Relaxed crystal structures

Tm4MgS7 (Cm), relaxed in r2SCAN:
{"group": "Cm", "cell": {"a": 12.417, "b": 3.738, "c": 11.35, "beta": 104.94}, "sites": [["Tm", "2a", 0, 0, 0], ["Tm", "2a", 0.1144, 0, 0.4352], ["Tm", "2a", 0.3061, 0, 0.2019], ["Tm", "2a", 0.6937, 0, 0.8001], ["Mg", "2a", 0.8874, 0, 0.5839], ["S", "2a", 0.0378, 0, 0.7838], ["S", "2a", 0.2662, 0, 0.6506], ["S", "2a", 0.34, 0, 0.9531], ["S", "2a", 0.4994, 0, 0.509], ["S", "2a", 0.6596, 0, 0.0567], ["S", "2a", 0.744, 0, 0.3636], ["S", "2a", 0.9619, 0, 0.2195]]}

Y4MgSe3S4 (Cm), relaxed in r2SCAN:
{"group": "Cm", "cell": {"a": 16.682, "b": 4.084, "c": 9.979, "beta": 113.1}, "sites": [["Y", "2a", 0.862, 0, 0.069], ["Y", "2a", 0.6936, 0, 0.6525], ["Y", "2a", -0.0309, 0, 0.5132], ["Y", "2a", 0.2099, 0, 0.2823], ["Mg", "2a", 0.5504, 0, 0.9567], ["S", "2a", 1.0247, 0, 0.0682], ["Se", "2a", 0.2992, 0, 0.8524], ["S", "2a", 0.5394, 0, 0.7016], ["Se", "2a", 0.7997, 0, 0.4976], ["S", "2a", 0.1175, 0, 0.4677], ["Se", "2a", 0.4022, 0, 0.2876], ["S", "2a", 0.7071, 0, 0.1001]]}

Y4MgS7 (Cm), relaxed in r2SCAN:
{"group": "Cm", "cell": {"a": 16.503, "b": 3.989, "c": 9.825, "beta": 113.61}, "sites": [["Y", "2a", 0.862, 0, 0.069], ["Y", "2a", 0.7011, 0, 0.6562], ["Y", "2a", -0.0343, 0, 0.5047], ["Y", "2a", 0.2165, 0, 0.2911], ["Mg", "2a", 0.5495, 0, 0.9538], ["S", "2a", 1.0247, 0, 0.0711], ["S", "2a", 0.2983, 0, 0.8574], ["S", "2a", 0.5416, 0, 0.6992], ["S", "2a", 0.8024, 0, 0.4992], ["S", "2a", 0.1195, 0, 0.4663], ["S", "2a", 0.4, 0, 0.2862], ["S", "2a", 0.7079, 0, 0.1]]}

Y2MgSeS3 (Cmcm), relaxed in r2SCAN:
{"group": "Cmcm", "cell": {"a": 4.067, "b": 13.531, "c": 14.668}, "sites": [["Y", "8f", 0, 0.3644, 0.0616], ["Mg", "4c", 0, 0.8014, 0.25], ["S", "8f", 0, 0.2635, 0.599], ["S", "4c", 0, 0.4019, 0.25], ["Se", "4a", 0, 0, 0]]}

Y4MgSe3S4 (Cm), relaxed in r2SCAN:
{"group": "Cm", "cell": {"a": 16.929, "b": 4.03, "c": 10.042, "beta": 113.61}, "sites": [["Y", "2a", 0.862, 0, 0.069], ["Y", "2a", 0.7114, 0, 0.6606], ["Y", "2a", 0.9714, 0, 0.4959], ["Y", "2a", 0.2285, 0, 0.3127], ["Mg", "2a", 0.548, 0, 0.957], ["Se", "2a", 0.029, 0, 0.0909], ["S", "2a", 0.3026, 0, 0.8621], ["Se", "2a", 0.5481, 0, 0.7026], ["S", "2a", 0.8141, 0, 0.5107], ["S", "2a", 0.1309, 0, 0.4778], ["S", "2a", 0.4036, 0, 0.2878], ["Se", "2a", 0.7102, 0, 0.1068]]}

Y2MgS4 (Cmc21), relaxed in r2SCAN:
{"group": "Cmc2_1", "cell": {"a": 3.783, "b": 12.578, "c": 12.723}, "sites": [["Y", "4a", 0, 0.1179, 0.235], ["Y", "4a", 0, 0.3812, 0.0617], ["Mg", "4a", 0, 0.3555, 0.4257], ["S", "4a", 0, 0.2683, 0.6097], ["S", "4a", 0, 0.2805, 0.8702], ["S", "4a", 0, 0.4635, 0.2573], ["S", "4a", 0, 0.0236, 0.0127]]}
